Relaxed point defects in RbScTeSe (R3m)

Each is one defect in a periodic cell, named by the atoms that it adds and removes. Nearby atoms may have rearranged, and its site needn't be the most stable one. Unless it was free, the lattice is the bulk crystal's, which may come from another functional.

Rb in place of one Se atom (Rb13Sc12Se11Te12, charge +3), relaxed in r2SCAN+rVV10:
48
Lattice="-8.2817 2.3907 -8.139 -2.0704 -8.3675 -8.139 -10.3521 1.1954 8.139" pbc="T T T"
Rb -10.332 -5.952 -16.221
Te -12.317 -4.815 -13.445
Sc -10.336 -3.09 -12.191
Se -6.297 -6.023 -10.483
Se -12.329 -2.391 -10.52
Se -8.382 -2.409 -10.488
Rb -10.367 -5.939 -10.361
Rb -4.142 -4.815 -8.08
Rb -16.601 -4.741 -8.113
Rb -6.259 -1.156 -8.08
Rb -10.312 -1.109 -8.058
Rb -8.088 -4.652 -7.905
Rb -12.646 -4.615 -7.934
Te -12.688 -0.139 -5.607
Te -8.269 -7.177 -5.475
Te -10.364 -3.55 -5.474
Te -14.586 -3.564 -5.395
Te -6.135 -3.524 -5.405
Te -16.601 -0.062 -5.4
Te -18.719 -3.617 -5.305
Te -8.274 0.133 -5.296
Sc -10.785 0.962 -4.068
Sc -5.794 0.988 -4.039
Sc -6.212 -5.957 -3.789
Sc -10.324 -5.944 -3.793
Sc -8.281 -2.379 -3.784
Sc -14.416 -5.954 -3.735
Sc -16.612 -2.397 -3.675
Sc -12.494 -2.45 -3.741
Sc -4.109 -2.357 -3.7
Sc -14.591 1.187 -3.745
Se -12.407 -4.772 -2.36
Se -8.277 -4.765 -2.41
Se -2.031 -1.158 -2.372
Se -10.344 -1.123 -2.423
Se -6.176 -1.099 -2.379
Se -16.558 2.422 -2.363
Se -12.364 2.391 -2.425
Se -14.528 -1.198 -2.338
Rb -6.301 -3.627 -0.065
Rb -12.359 0.061 -0.127
Rb -10.345 -3.619 0.026
Rb -4.06 0.012 0.079
Rb -8.266 -0.243 0.196
Te -12.391 -2.107 2.526
Te -14.254 1.107 2.535
Te -10.316 1.237 2.66
Sc -10.306 -1.11 4.398

Rb in place of one Te atom (Rb13Sc12Se12Te11, charge +3), loosely relaxed in r2SCAN+rVV10:
48
Lattice="-8.2817 2.3907 -8.139 -2.0704 -8.3675 -8.139 -10.3521 1.1954 8.139" pbc="T T T"
Sc -10.667 -3.433 -11.665
Se -6.31 -5.938 -10.661
Se -8.286 -2.518 -10.664
Se -10.254 -5.936 -10.639
Se -12.577 -2.326 -10.432
Rb -16.439 -4.881 -8.268
Rb -6.245 -1.244 -8.154
Rb -12.419 -4.823 -8.104
Rb -8.282 -4.79 -8.132
Rb -4.187 -4.806 -8.149
Rb -10.292 -1.194 -8.118
Rb -14.542 -1.245 -8.016
Rb -18.632 -3.615 -5.567
Te -8.284 -7.192 -5.516
Te -3.993 -7.137 -5.5
Te -14.615 -3.589 -5.454
Te -10.359 -3.598 -5.515
Te -6.223 -3.606 -5.512
Te -16.613 -0.12 -5.461
Te -12.381 0.004 -5.524
Te -8.171 0.084 -5.5
Sc -14.506 -6 -3.809
Sc -10.38 -6.006 -3.805
Sc -6.268 -5.988 -3.84
Sc -8.307 -2.458 -3.837
Sc -12.353 -2.38 -3.833
Sc -4.159 -2.417 -3.847
Sc -14.434 1.228 -3.839
Sc -10.319 1.199 -3.846
Sc -16.236 -2.212 -3.527
Sc -6.225 0.818 -3.518
Se -10.318 -1.162 -2.462
Se -2.118 -1.238 -2.46
Se -12.364 2.384 -2.464
Se -12.438 -4.781 -2.42
Se -8.304 -4.809 -2.418
Se -16.555 2.357 -2.423
Se -6.219 -1.39 -2.287
Se -14.315 -1.106 -2.298
Rb -10.36 -3.457 -0.119
Rb -0.108 -0.079 -0.146
Rb -8.306 0.002 0.037
Rb -4.099 0.028 0.021
Rb -12.362 0.024 0.082
Te -12.406 -2.523 2.659
Te -10.365 1.174 2.661
Te -14.592 1.251 2.656
Sc -10.363 -1.216 4.328

Sc in place of one Se atom (Rb12Sc13Se11Te12, charge +1, atomic moments summing to 1.6 μB), relaxed in r2SCAN+rVV10:
48
Lattice="-8.2817 2.3907 -8.139 -2.0704 -8.3675 -8.139 -10.3521 1.1954 8.139" pbc="T T T"
Rb -10.36 -5.98 -16.19
Te -12.344 -4.827 -13.406
Sc -10.342 -3.065 -11.938
Sc -10.36 -5.979 -11.467
Se -6.11 -5.99 -10.462
Se -12.437 -2.299 -10.486
Se -8.243 -2.298 -10.463
Rb -8.278 -4.779 -8.12
Rb -16.646 -4.743 -8.063
Rb -12.445 -4.745 -8.125
Rb -4.109 -4.804 -8.047
Rb -6.216 -1.157 -8.049
Rb -10.309 -1.141 -8.049
Te -12.642 -0.129 -5.594
Te -8.271 -7.178 -5.479
Te -14.53 -3.609 -5.461
Te -10.35 -3.578 -5.479
Te -6.212 -3.586 -5.462
Te -18.708 -3.63 -5.256
Te -8.281 0.093 -5.264
Sc -14.408 -5.987 -3.767
Sc -10.339 -5.971 -3.791
Sc -6.247 -5.971 -3.763
Sc -12.473 -2.476 -3.77
Sc -8.293 -2.422 -3.764
Sc -4.129 -2.381 -3.77
Sc -10.815 0.928 -3.826
Sc -5.755 0.945 -3.799
Sc -14.588 1.189 -3.77
Sc -16.55 -2.384 -3.715
Se -12.402 -4.805 -2.36
Se -8.298 -4.791 -2.383
Se -10.393 -1.298 -2.366
Se -14.498 -1.2 -2.353
Se -2.049 -1.182 -2.379
Se -16.572 2.417 -2.359
Se -12.534 2.407 -2.366
Se -6.141 -1.25 -2.346
Rb -12.323 0.057 -0.079
Rb -6.325 -3.651 -0.003
Rb -8.261 -0.038 0.015
Rb -10.361 -3.677 0.076
Rb -4.073 0.008 0.091
Te -12.383 -2.181 2.532
Te -14.29 1.127 2.531
Te -10.299 1.224 2.644
Te -8.319 -2.414 2.68
Sc -10.317 -1.118 4.373

Sc in place of one Se atom (Rb12Sc13Se11Te12, charge +3, atomic moments summing to 1.2 μB), relaxed in r2SCAN+rVV10:
48
Lattice="-8.2817 2.3907 -8.139 -2.0704 -8.3675 -8.139 -10.3521 1.1954 8.139" pbc="T T T"
Te -12.244 -4.826 -13.291
Sc -10.678 -2.845 -12.022
Sc -9.666 -5.449 -11.528
Se -6.377 -6.025 -10.501
Se -8.524 -2.764 -10.526
Se -12.555 -2.211 -10.4
Rb -16.52 -4.806 -8.16
Rb -4.192 -4.858 -8.062
Rb -12.389 -4.736 -8.138
Rb -6.354 -1.22 -8.091
Rb -8.304 2.388 -8.074
Rb -14.643 -1.2 -8.012
Rb -10.29 -1.135 -8.014
Rb -8.277 -4.845 -7.902
Te -18.522 -3.653 -5.568
Te -12.528 -0.064 -5.473
Te -8.263 -7.22 -5.417
Te -14.495 -3.619 -5.438
Te -10.363 -3.554 -5.426
Te -6.205 -3.569 -5.431
Te -8.252 0.184 -5.181
Sc -5.748 0.765 -3.925
Sc -14.42 -5.981 -3.756
Sc -16.55 -2.43 -3.758
Sc -10.345 -5.963 -3.746
Sc -6.29 -5.948 -3.717
Sc -12.478 -2.445 -3.723
Sc -8.299 -2.419 -3.727
Sc -4.178 -2.333 -3.738
Sc -10.643 1.008 -3.724
Sc -14.576 1.157 -3.725
Se -8.304 -4.774 -2.351
Se -2.059 -1.19 -2.377
Se -12.465 2.407 -2.376
Se -12.448 -4.8 -2.342
Se -10.364 -1.255 -2.345
Se -14.568 -1.239 -2.326
Se -6.154 -1.245 -2.307
Se -16.606 2.377 -2.344
Rb -12.353 0.059 -0.133
Rb -10.373 -3.606 0.035
Rb -8.265 0.004 0.026
Rb -4.042 0.005 0.134
Te -12.409 -2.076 2.487
Te -14.248 1.08 2.491
Te -8.36 -2.406 2.74
Te -10.314 1.245 2.661
Sc -10.341 -1.067 4.349

Sc in place of one Se atom (Rb12Sc13Se11Te12, charge +5), relaxed in r2SCAN+rVV10:
48
Lattice="-8.2817 2.3907 -8.139 -2.0704 -8.3675 -8.139 -10.3521 1.1954 8.139" pbc="T T T"
Te -12.421 -4.777 -13.412
Sc -10.381 -5.989 -12.243
Sc -10.293 -2.892 -11.946
Se -6.15 -5.991 -10.453
Se -12.402 -2.376 -10.5
Se -8.262 -2.324 -10.452
Rb -16.604 -4.782 -8.071
Rb -4.115 -4.767 -8.065
Rb -6.186 -1.177 -8.064
Rb -10.34 -1.139 -8.064
Rb -8.284 2.386 -8.136
Rb -8.241 -4.753 -8.044
Rb -12.495 -4.713 -8.039
Te -12.704 -0.162 -5.603
Te -8.264 -7.182 -5.464
Te -10.351 -3.568 -5.462
Te -14.561 -3.605 -5.423
Te -6.2 -3.577 -5.411
Te -16.613 -0.046 -5.424
Te -8.277 0.001 -5.264
Te -18.641 -3.595 -5.209
Sc -10.983 0.826 -3.868
Sc -10.363 -5.985 -3.783
Sc -5.59 0.891 -3.796
Sc -14.349 -5.978 -3.715
Sc -6.359 -5.926 -3.714
Sc -12.482 -2.527 -3.748
Sc -8.313 -2.548 -3.71
Sc -4.139 -2.393 -3.707
Sc -14.639 1.211 -3.749
Sc -16.431 -2.31 -3.623
Se -10.373 -1.241 -2.394
Se -6.185 -1.198 -2.356
Se -2.053 -1.184 -2.375
Se -12.466 2.396 -2.398
Se -12.386 -4.798 -2.333
Se -8.337 -4.817 -2.329
Se -14.453 -1.172 -2.325
Se -16.557 2.43 -2.332
Rb -12.318 0.064 -0.078
Rb -6.337 -3.663 -0.01
Rb -10.37 -3.626 0.069
Rb -8.262 -0.094 0.099
Rb -4.091 -0.018 0.071
Te -12.387 -2.119 2.562
Te -14.247 1.091 2.568
Te -10.306 1.223 2.656
Sc -10.279 -1.068 4.424

Sc in place of one Se atom (Rb12Sc13Se11Te12, charge -1), loosely relaxed in r2SCAN+rVV10:
48
Lattice="-8.2817 2.3907 -8.139 -2.0704 -8.3675 -8.139 -10.3521 1.1954 8.139" pbc="T T T"
Rb -10.348 -5.969 -16.185
Te -12.341 -4.791 -13.408
Sc -10.39 -3.051 -11.915
Sc -10.262 -5.906 -11.523
Se -6.121 -5.987 -10.44
Se -12.471 -2.281 -10.435
Se -8.247 -2.295 -10.439
Rb -8.26 -4.755 -8.086
Rb -16.64 -4.728 -8.058
Rb -12.452 -4.75 -8.125
Rb -4.116 -4.79 -8.037
Rb -6.211 -1.152 -8.039
Rb -10.315 -1.132 -8.041
Te -12.614 -0.108 -5.559
Te -8.282 -7.176 -5.465
Te -14.528 -3.602 -5.454
Te -10.358 -3.578 -5.466
Te -6.22 -3.579 -5.454
Te -18.672 -3.598 -5.262
Te -8.263 0.1 -5.272
Sc -14.43 -5.977 -3.771
Sc -10.345 -5.965 -3.772
Sc -6.235 -5.962 -3.753
Sc -12.478 -2.47 -3.759
Sc -8.295 -2.4 -3.755
Sc -4.109 -2.369 -3.763
Sc -5.785 0.908 -3.779
Sc -10.759 0.97 -3.844
Sc -14.594 1.19 -3.76
Sc -16.56 -2.385 -3.717
Se -8.303 -4.781 -2.356
Se -10.391 -1.282 -2.362
Se -2.038 -1.164 -2.351
Se -12.525 2.416 -2.367
Se -12.409 -4.793 -2.328
Se -6.153 -1.271 -2.301
Se -14.504 -1.196 -2.325
Se -16.574 2.421 -2.336
Rb -12.324 0.061 -0.083
Rb -6.337 -3.643 0.018
Rb -8.286 -0.026 0.015
Rb -10.356 -3.661 0.082
Rb -4.077 0.007 0.102
Te -12.38 -2.195 2.518
Te -14.308 1.148 2.524
Te -8.324 -2.402 2.687
Te -10.301 1.231 2.656
Sc -10.337 -1.135 4.367

Sc in place of one Se atom (Rb12Sc13Se11Te12, charge +2, atomic moments summing to 1.7 μB), relaxed in r2SCAN+rVV10:
48
Lattice="-8.2817 2.3907 -8.139 -2.0704 -8.3675 -8.139 -10.3521 1.1954 8.139" pbc="T T T"
Rb -10.362 -5.981 -16.203
Te -12.418 -4.783 -13.413
Sc -10.368 -5.99 -11.947
Sc -10.316 -3.009 -11.856
Se -12.447 -2.3 -10.467
Se -6.077 -5.974 -10.446
Se -8.213 -2.277 -10.448
Rb -12.417 -4.765 -8.16
Rb -8.302 -4.791 -8.158
Rb -16.646 -4.751 -8.054
Rb -14.611 -1.263 -8.122
Rb -4.097 -4.778 -8.044
Rb -6.188 -1.16 -8.046
Rb -10.322 -1.129 -8.046
Te -12.634 -0.124 -5.58
Te -8.278 -7.174 -5.482
Te -14.516 -3.618 -5.464
Te -10.353 -3.585 -5.481
Te -6.223 -3.594 -5.456
Te -8.279 0.004 -5.275
Te -18.64 -3.589 -5.248
Sc -14.383 -5.99 -3.755
Sc -10.351 -5.978 -3.794
Sc -12.471 -2.493 -3.77
Sc -4.136 -2.386 -3.759
Sc -10.88 0.892 -3.758
Sc -14.607 1.2 -3.773
Sc -6.296 -5.952 -3.738
Sc -8.303 -2.478 -3.742
Sc -16.486 -2.348 -3.701
Sc -5.69 0.939 -3.717
Se -12.396 -4.808 -2.354
Se -8.318 -4.802 -2.358
Se -2.046 -1.18 -2.376
Se -16.574 2.424 -2.354
Se -10.402 -1.312 -2.349
Se -6.147 -1.261 -2.329
Se -14.483 -1.19 -2.349
Se -12.553 2.405 -2.35
Rb -12.356 0.038 -0.045
Rb -8.264 -0.001 -0.02
Rb -10.368 -3.67 0.084
Rb -4.069 -0.007 0.095
Te -12.388 -2.196 2.568
Te -14.305 1.129 2.567
Te -10.3 1.224 2.631
Te -8.323 -2.397 2.674
Sc -10.31 -1.095 4.384

Sc in place of one Se atom (Rb12Sc13Se11Te12, charge +4, atomic moments summing to 0.5 μB), relaxed in r2SCAN+rVV10:
48
Lattice="-8.2817 2.3907 -8.139 -2.0704 -8.3675 -8.139 -10.3521 1.1954 8.139" pbc="T T T"
Sc -10.329 -5.965 -13.296
Sc -10.329 -3.108 -11.815
Se -12.44 -2.374 -10.451
Se -6.156 -5.962 -10.445
Se -8.242 -2.348 -10.447
Rb -16.573 -4.836 -8.051
Rb -12.429 -4.762 -8.062
Rb -8.296 -4.786 -8.075
Rb -4.125 -4.744 -8.062
Rb -14.561 -1.235 -8.064
Rb -10.355 -1.154 -8.065
Rb -6.17 -1.2 -8.063
Te -12.548 -0.073 -5.502
Te -8.28 -7.168 -5.436
Te -14.5 -3.589 -5.42
Te -10.346 -3.588 -5.435
Te -6.241 -3.604 -5.381
Te -16.569 -0.005 -5.423
Te -4.308 -7.066 -5.283
Te -18.435 -3.469 -5.289
Te -8.272 -0.2 -5.285
Sc -10.38 -5.994 -3.771
Sc -14.413 -5.974 -3.736
Sc -12.439 -2.461 -3.742
Sc -4.161 -2.404 -3.692
Sc -10.773 0.951 -3.732
Sc -5.785 0.975 -3.674
Sc -14.561 1.215 -3.744
Sc -6.4 -5.915 -3.64
Sc -8.322 -2.586 -3.638
Sc -16.372 -2.278 -3.619
Se -12.413 -4.766 -2.356
Se -2.077 -1.198 -2.381
Se -16.544 2.391 -2.356
Se -14.417 -1.152 -2.298
Se -10.362 -1.228 -2.336
Se -6.205 -1.22 -2.311
Se -12.455 2.398 -2.338
Se -8.368 -4.833 -2.24
Rb -12.373 0.031 0.04
Rb -10.402 -3.568 0.087
Rb -8.27 -0.01 0.074
Rb -4.107 -0.023 0.075
Te -12.424 -2.264 2.664
Te -14.384 1.13 2.664
Te -10.335 1.206 2.674
Sc -10.308 -1.127 4.403
Rb -10.357 1.191 7.91

Sc in place of one Te atom (Rb12Sc13Se12Te11, charge +1, atomic moments summing to 1.5 μB), loosely relaxed in r2SCAN+rVV10:
48
Lattice="-8.2817 2.3907 -8.139 -2.0704 -8.3675 -8.139 -10.3521 1.1954 8.139" pbc="T T T"
Sc -10.681 -3.67 -11.681
Se -8.28 -2.564 -10.673
Se -10.375 -6.052 -10.499
Se -6.179 -6.077 -10.507
Se -12.577 -2.338 -10.429
Rb -8.26 -4.858 -8.127
Rb -4.099 -4.853 -8.12
Rb -16.647 -4.755 -8.098
Rb -12.458 -4.832 -8.098
Rb -20.632 -4.734 -8.114
Rb -10.308 -1.217 -8.127
Rb -6.239 -1.238 -8.145
Te -8.281 -7.236 -5.494
Te -4.144 -7.192 -5.49
Te -14.507 -3.646 -5.483
Te -10.334 -3.62 -5.522
Te -6.196 -3.612 -5.513
Te -16.6 -0.121 -5.453
Te -12.427 -0.032 -5.507
Te -8.24 0.057 -5.515
Sc -18.641 -2.246 -5.193
Sc -8.259 -2.388 -3.859
Sc -14.477 -6.044 -3.799
Sc -10.353 -6.019 -3.815
Sc -6.273 -5.993 -3.799
Sc -12.37 -2.417 -3.844
Sc -4.17 -2.407 -3.794
Sc -14.462 1.165 -3.771
Sc -10.369 1.187 -3.823
Sc -6.209 1.182 -3.766
Sc -16.242 -2.49 -3.544
Se -10.328 -1.164 -2.49
Se -12.412 -4.813 -2.448
Se -8.302 -4.79 -2.447
Se -6.226 -1.185 -2.414
Se -2.056 -1.247 -2.404
Se -16.558 2.332 -2.413
Se -12.433 2.382 -2.399
Se -14.333 -1.167 -2.3
Rb -10.37 -3.44 -0.25
Rb -6.306 -3.595 0.043
Rb -8.28 -0.056 0.023
Rb -4.112 -0.068 0.016
Rb -12.354 0.009 0.06
Te -10.337 1.145 2.644
Te -12.412 -2.509 2.681
Te -14.518 1.193 2.656
Sc -10.357 -1.194 4.348

Sc in place of one Te atom (Rb12Sc13Se12Te11, charge +3), loosely relaxed in r2SCAN+rVV10:
48
Lattice="-8.2817 2.3907 -8.139 -2.0704 -8.3675 -8.139 -10.3521 1.1954 8.139" pbc="T T T"
Te -12.132 -4.759 -13.6
Sc -9.183 -5.304 -12.297
Sc -10.7 -3.005 -11.875
Se -6.426 -5.894 -10.806
Se -8.309 -2.62 -10.806
Se -12.628 -2.263 -10.41
Se -10.473 -6.079 -10.318
Rb -16.558 -4.795 -8.19
Rb -4.203 -4.825 -8.197
Rb -6.27 -1.245 -8.197
Rb -8.289 -4.793 -8.145
Rb -12.479 -4.72 -8.089
Rb -10.237 -1.174 -8.13
Rb -14.558 -1.246 -7.992
Te -8.235 -7.167 -5.532
Te -14.544 -3.595 -5.494
Te -10.312 -3.565 -5.532
Te -6.209 -3.592 -5.536
Te -12.354 0.027 -5.528
Te -8.111 0.212 -5.459
Sc -14.436 -6.003 -3.867
Sc -12.337 -2.382 -3.851
Sc -14.428 1.249 -3.852
Sc -10.331 -5.976 -3.835
Sc -6.241 -5.952 -3.82
Sc -8.271 -2.445 -3.817
Sc -4.176 -2.418 -3.825
Sc -10.354 1.176 -3.768
Sc -16.253 -2.224 -3.704
Sc -5.896 0.595 -3.72
Se -12.431 -4.773 -2.454
Se -10.298 -1.224 -2.458
Se -2.078 -1.206 -2.457
Se -16.549 2.361 -2.456
Se -12.403 2.438 -2.462
Se -8.292 -4.796 -2.432
Se -14.361 -1.131 -2.361
Se -6.195 -1.456 -2.268
Rb -12.254 0.094 -0.091
Rb -10.356 -3.595 -0.049
Rb -4.057 0.079 0.01
Rb -8.252 -0.106 0.059
Te -12.417 -2.264 2.498
Te -14.39 1.134 2.511
Te -10.303 1.213 2.619
Te -8.304 -2.446 2.652
Sc -10.339 -1.149 4.272
Rb -10.337 1.192 7.994

Sc in place of one Te atom (Rb12Sc13Se12Te11, charge +5), loosely relaxed in r2SCAN+rVV10:
48
Lattice="-8.2817 2.3907 -8.139 -2.0704 -8.3675 -8.139 -10.3521 1.1954 8.139" pbc="T T T"
Sc -9.899 -5.736 -13.25
Sc -10.524 -3.106 -11.594
Se -10.114 -5.849 -10.793
Se -6.191 -5.919 -10.612
Se -8.211 -2.42 -10.62
Se -12.571 -2.275 -10.424
Rb -16.504 -4.803 -8.17
Rb -12.381 -4.776 -8.112
Rb -8.234 -4.759 -8.132
Rb -10.276 -1.143 -8.126
Rb -14.541 -1.239 -8.006
Te -8.222 -7.155 -5.524
Te -4.035 -7.079 -5.489
Te -14.536 -3.582 -5.483
Te -10.299 -3.558 -5.522
Te -6.204 -3.592 -5.493
Te -16.566 -0.051 -5.478
Te -12.369 0.017 -5.536
Te -8.147 0.019 -5.49
Sc -14.414 -5.962 -3.828
Sc -10.355 -5.988 -3.849
Sc -6.338 -5.926 -3.764
Sc -8.295 -2.541 -3.76
Sc -12.359 -2.412 -3.838
Sc -4.145 -2.401 -3.838
Sc -10.529 1.084 -3.758
Sc -14.465 1.246 -3.843
Sc -16.272 -2.236 -3.666
Sc -5.874 0.792 -3.452
Se -2.095 -1.216 -2.508
Se -12.383 -4.752 -2.44
Se -8.307 -4.808 -2.374
Se -10.288 -1.182 -2.431
Se -14.344 -1.118 -2.386
Se -16.507 2.391 -2.445
Se -12.369 2.43 -2.433
Se -6.177 -1.396 -2.279
Rb -14.474 -3.538 -0.047
Rb -10.33 -3.543 -0.028
Rb -16.511 -0.025 -0.047
Rb -12.36 0.033 0.03
Rb -8.251 0.026 0.03
Rb -4.046 0.018 0.016
Te -12.377 -2.456 2.628
Te -10.33 1.202 2.617
Te -14.523 1.266 2.63
Sc -10.292 -1.148 4.305
Rb -10.416 1.139 7.818

Sc in place of one Te atom (Rb12Sc13Se12Te11, charge -1), loosely relaxed in r2SCAN+rVV10:
48
Lattice="-8.2817 2.3907 -8.139 -2.0704 -8.3675 -8.139 -10.3521 1.1954 8.139" pbc="T T T"
Sc -10.673 -3.631 -11.667
Se -8.283 -2.582 -10.704
Se -6.165 -6.067 -10.495
Se -10.376 -6.043 -10.504
Se -12.583 -2.343 -10.393
Rb -6.251 -1.246 -8.153
Rb -4.103 -4.862 -8.12
Rb -16.611 -4.769 -8.101
Rb -12.455 -4.831 -8.103
Rb -8.264 -4.842 -8.144
Rb -20.669 -4.75 -8.117
Rb -10.3 -1.232 -8.139
Te -8.28 -7.244 -5.504
Te -4.156 -7.191 -5.481
Te -14.498 -3.64 -5.479
Te -10.331 -3.618 -5.525
Te -6.208 -3.613 -5.52
Te -16.575 -0.143 -5.468
Te -12.418 -0.039 -5.517
Te -8.252 0.054 -5.515
Sc -18.644 -2.199 -5.251
Sc -14.49 -6.056 -3.792
Sc -10.351 -6.03 -3.814
Sc -6.273 -5.994 -3.799
Sc -12.372 -2.416 -3.845
Sc -8.235 -2.381 -3.849
Sc -4.141 -2.417 -3.797
Sc -14.505 1.134 -3.776
Sc -10.395 1.189 -3.802
Sc -6.193 1.222 -3.811
Sc -16.249 -2.468 -3.54
Se -10.333 -1.162 -2.469
Se -12.403 -4.814 -2.419
Se -8.3 -4.785 -2.423
Se -6.222 -1.167 -2.403
Se -2.045 -1.23 -2.383
Se -16.565 2.358 -2.378
Se -12.444 2.385 -2.378
Se -14.328 -1.177 -2.26
Rb -10.36 -3.432 -0.245
Rb -6.306 -3.578 0.04
Rb -8.272 -0.059 0.014
Rb -4.122 -0.072 0.008
Rb -12.351 0.01 0.057
Te -10.332 1.126 2.645
Te -14.505 1.18 2.622
Te -12.431 -2.529 2.664
Sc -10.362 -1.232 4.341

Sc in place of one Te atom (Rb12Sc13Se12Te11, charge +2, atomic moments summing to 1.8 μB), loosely relaxed in r2SCAN+rVV10:
48
Lattice="-8.2817 2.3907 -8.139 -2.0704 -8.3675 -8.139 -10.3521 1.1954 8.139" pbc="T T T"
Sc -10.711 -3.668 -11.674
Se -8.279 -2.561 -10.658
Se -10.327 -6.05 -10.554
Se -6.239 -6.067 -10.571
Se -12.581 -2.331 -10.437
Rb -6.239 -1.257 -8.153
Rb -8.266 -4.855 -8.128
Rb -4.151 -4.857 -8.146
Rb -20.637 -4.755 -8.117
Rb -16.63 -4.771 -8.097
Rb -12.435 -4.835 -8.101
Rb -14.564 -1.223 -8.086
Rb -10.312 -1.226 -8.128
Te -8.281 -7.232 -5.494
Te -4.132 -7.197 -5.498
Te -14.508 -3.648 -5.488
Te -10.336 -3.625 -5.522
Te -6.2 -3.616 -5.511
Te -16.551 -0.08 -5.474
Te -12.422 -0.029 -5.506
Te -8.232 0.036 -5.518
Sc -18.632 -1.972 -5.153
Sc -8.282 -2.424 -3.863
Sc -14.485 -6.046 -3.805
Sc -10.356 -6.023 -3.812
Sc -6.279 -5.994 -3.807
Sc -12.362 -2.414 -3.84
Sc -4.185 -2.413 -3.783
Sc -14.419 1.2 -3.756
Sc -10.36 1.173 -3.833
Sc -6.217 1.013 -3.727
Sc -16.2 -2.472 -3.535
Se -10.323 -1.178 -2.478
Se -12.425 -4.825 -2.441
Se -8.303 -4.802 -2.434
Se -6.236 -1.245 -2.378
Se -2.071 -1.25 -2.406
Se -16.549 2.336 -2.407
Se -12.41 2.39 -2.395
Se -14.317 -1.148 -2.301
Rb -10.374 -3.482 -0.253
Rb -4.12 -0.052 0.017
Rb -8.293 -0.035 0.023
Rb -12.351 0.015 0.057
Te -12.452 -2.479 2.644
Te -10.344 1.138 2.658
Te -14.533 1.178 2.657
Sc -10.352 -1.178 4.379

Sc in place of one Te atom (Rb12Sc13Se12Te11, charge +4, atomic moments summing to 0.7 μB), relaxed in r2SCAN+rVV10:
48
Lattice="-8.2817 2.3907 -8.139 -2.0704 -8.3675 -8.139 -10.3521 1.1954 8.139" pbc="T T T"
Sc -9.807 -5.667 -13.272
Sc -10.505 -3.197 -11.622
Se -10.163 -5.884 -10.741
Se -6.205 -5.909 -10.611
Se -8.202 -2.421 -10.605
Se -12.57 -2.292 -10.431
Rb -16.499 -4.796 -8.19
Rb -12.374 -4.779 -8.12
Rb -8.241 -4.763 -8.131
Rb -10.296 -1.154 -8.137
Rb -14.53 -1.235 -8.017
Te -8.224 -7.156 -5.523
Te -4.047 -7.096 -5.485
Te -14.524 -3.575 -5.486
Te -10.303 -3.558 -5.521
Te -6.198 -3.588 -5.496
Te -12.379 0.012 -5.53
Te -8.152 0.023 -5.469
Sc -14.436 -5.966 -3.824
Sc -10.344 -5.982 -3.838
Sc -6.296 -5.927 -3.767
Sc -8.278 -2.508 -3.762
Sc -12.351 -2.401 -3.833
Sc -4.145 -2.409 -3.832
Sc -10.478 1.109 -3.774
Sc -14.456 1.249 -3.838
Sc -16.279 -2.233 -3.657
Sc -5.954 0.825 -3.456
Se -2.097 -1.215 -2.501
Se -12.389 -4.752 -2.442
Se -8.294 -4.801 -2.385
Se -10.292 -1.178 -2.427
Se -14.346 -1.12 -2.38
Se -16.51 2.39 -2.445
Se -12.364 2.42 -2.432
Se -6.186 -1.405 -2.278
Rb -14.477 -3.543 -0.035
Rb -10.324 -3.541 -0.041
Rb -16.51 -0.021 -0.033
Rb -12.374 0.026 0.038
Rb -8.252 0.026 0.023
Rb -4.07 0.012 0.004
Te -12.374 -2.445 2.631
Te -10.328 1.204 2.621
Te -14.526 1.27 2.639
Te -8.278 -2.433 2.651
Sc -10.307 -1.163 4.312
Rb -10.436 1.129 7.8

Sc in place of one Rb atom (Rb11Sc13Se12Te12, charge +2), loosely relaxed in r2SCAN+rVV10:
48
Lattice="-8.2817 2.3907 -8.139 -2.0704 -8.3675 -8.139 -10.3521 1.1954 8.139" pbc="T T T"
Sc -10.36 -3.608 -11.959
Se -6.231 -5.962 -10.553
Se -8.281 -2.413 -10.552
Se -10.346 -5.976 -10.547
Se -12.436 -2.405 -10.548
Rb -16.486 -4.774 -8.062
Rb -12.418 -4.795 -8.112
Rb -8.33 -4.808 -8.122
Rb -4.169 -4.746 -8.091
Rb -10.354 -1.264 -8.111
Rb -14.505 -1.202 -8.117
Rb -6.193 -1.238 -8.09
Te -4.08 -7.209 -5.583
Te -18.701 -3.626 -5.587
Te -8.282 0.076 -5.584
Te -6.279 -3.623 -5.507
Te -12.397 0.01 -5.498
Te -8.288 -7.213 -5.433
Te -14.45 -3.564 -5.426
Te -10.389 -3.575 -5.435
Sc -6.197 -6.014 -3.802
Sc -14.562 -5.939 -3.834
Sc -10.273 -5.933 -3.822
Sc -4.309 -2.49 -3.839
Sc -16.612 -2.416 -3.817
Sc -8.308 -2.354 -3.804
Sc -12.412 -2.266 -3.79
Sc -14.376 1.138 -3.79
Sc -10.297 1.226 -3.808
Sc -6.23 1.197 -3.82
Se -8.271 -4.771 -2.403
Se -14.471 -1.184 -2.389
Se -10.345 -1.176 -2.401
Se -6.229 -1.202 -2.41
Se -12.404 2.389 -2.402
Se -12.404 -4.948 -2.194
Se -1.896 -1.094 -2.178
Se -16.701 2.489 -2.196
Rb -12.392 0.017 0.04
Rb -8.29 0.012 0.028
Rb -4.201 0.035 0.028
Rb -10.31 -3.517 0.078
Te -12.457 -2.357 2.702
Te -8.244 -2.356 2.717
Te -14.476 1.146 2.703
Te -10.343 1.201 2.725
Sc -10.36 -1.271 4.305
Sc -10.334 1.207 7.231
